Relaxed crystal structures

RbSrRu3RhAs4 (Pmm2), relaxed in r2SCAN:
{"group": "Pmm2", "cell": {"a": 4.098, "b": 4.093, "c": 12.833}, "sites": [["Sr", "1a", 0, 0, 0], ["Rb", "1d", 0.5, 0.5, 0.5067], ["Ru", "1b", 0, 0.5, 0.2366], ["Rh", "1c", 0.5, 0, 0.2364], ["Ru", "1b", 0, 0.5, 0.7741], ["Ru", "1c", 0.5, 0, 0.774], ["As", "1d", 0.5, 0.5, 0.1372], ["As", "1d", 0.5, 0.5, 0.872], ["As", "1a", 0, 0, 0.3387], ["As", "1a", 0, 0, 0.6735]]}

CsSrRu3RhAs4 (Pmm2), relaxed in r2SCAN:
{"group": "Pmm2", "cell": {"a": 4.099, "b": 4.098, "c": 13.251}, "sites": [["Sr", "1a", 0, 0, 0], ["Cs", "1d", 0.5, 0.5, 0.5065], ["Ru", "1b", 0, 0.5, 0.2289], ["Rh", "1c", 0.5, 0, 0.2285], ["Ru", "1b", 0, 0.5, 0.7815], ["Ru", "1c", 0.5, 0, 0.7816], ["As", "1d", 0.5, 0.5, 0.1328], ["As", "1d", 0.5, 0.5, 0.8762], ["As", "1a", 0, 0, 0.3275], ["As", "1a", 0, 0, 0.6842]]}

CsSrRu3IrAs4 (Pmm2), relaxed in r2SCAN:
{"group": "Pmm2", "cell": {"a": 4.102, "b": 4.112, "c": 13.219}, "sites": [["Sr", "1a", 0, 0, 0], ["Cs", "1d", 0.5, 0.5, 0.5059], ["Ru", "1b", 0, 0.5, 0.2284], ["Ir", "1c", 0.5, 0, 0.228], ["Ru", "1b", 0, 0.5, 0.7808], ["Ru", "1c", 0.5, 0, 0.7812], ["As", "1d", 0.5, 0.5, 0.1318], ["As", "1d", 0.5, 0.5, 0.8753], ["As", "1a", 0, 0, 0.3279], ["As", "1a", 0, 0, 0.6838]]}

CsSrRuIr3Si2As2 (Pmm2), relaxed in r2SCAN:
{"group": "Pmm2", "cell": {"a": 4.111, "b": 4.107, "c": 12.562}, "sites": [["Sr", "1a", 0, 0, 0], ["Cs", "1d", 0.5, 0.5, 0.4971], ["Ru", "1b", 0, 0.5, 0.208], ["Ir", "1c", 0.5, 0, 0.2061], ["Ir", "1b", 0, 0.5, 0.7889], ["Ir", "1c", 0.5, 0, 0.7889], ["Si", "1d", 0.5, 0.5, 0.1153], ["Si", "1d", 0.5, 0.5, 0.884], ["As", "1a", 0, 0, 0.31], ["As", "1a", 0, 0, 0.6797]]}

CsSr2LaRu8As8 (P4/mmm), relaxed in r2SCAN:
{"group": "P4/mmm", "cell": {"a": 4.161, "c": 24.132}, "sites": [["La", "1a", 0, 0, 0], ["Cs", "1b", 0, 0, 0.5], ["Sr", "2h", 0.5, 0.5, 0.2347], ["Ru", "4i", 0, 0.5, 0.1136], ["Ru", "4i", 0, 0.5, 0.3506], ["As", "2h", 0.5, 0.5, 0.0638], ["As", "2g", 0, 0, 0.1652], ["As", "2g", 0, 0, 0.3005], ["As", "2h", 0.5, 0.5, 0.4022]]}

CsSr2LaRu4Ir4Si4As4 (P4/mmm), relaxed in r2SCAN:
{"group": "P4/mmm", "cell": {"a": 4.15, "c": 22.996}, "sites": [["La", "1a", 0, 0, 0], ["Cs", "1b", 0, 0, 0.5], ["Sr", "2h", 0.5, 0.5, 0.2286], ["Ir", "4i", 0, 0.5, 0.1117], ["Ru", "4i", 0, 0.5, 0.3425], ["Si", "2h", 0.5, 0.5, 0.058], ["Si", "2g", 0, 0, 0.1632], ["As", "2g", 0, 0, 0.2886], ["As", "2h", 0.5, 0.5, 0.3966]]}

CsSr2LaRu4Ir4Si4As4 (P4mm), relaxed in r2SCAN:
{"group": "P4mm", "cell": {"a": 4.154, "c": 22.968}, "sites": [["Sr", "1a", 0, 0, 0], ["Si", "1b", 0.5, 0.5, 0.0586], ["Ir", "2c", 0.5, 0, 0.1138], ["Si", "1a", 0, 0, 0.1637], ["La", "1b", 0.5, 0.5, 0.2285], ["As", "1a", 0, 0, 0.2864], ["Ru", "2c", 0.5, 0, 0.3394], ["As", "1b", 0.5, 0.5, 0.3944], ["Cs", "1a", 0, 0, 0.498], ["As", "1b", 0.5, 0.5, 0.6009], ["Ru", "2c", 0.5, 0, 0.655], ["As", "1a", 0, 0, 0.7087], ["Sr", "1b", 0.5, 0.5, 0.7697], ["Si", "1a", 0, 0, 0.837], ["Ir", "2c", 0.5, 0, 0.8871], ["Si", "1b", 0.5, 0.5, 0.9408]]}
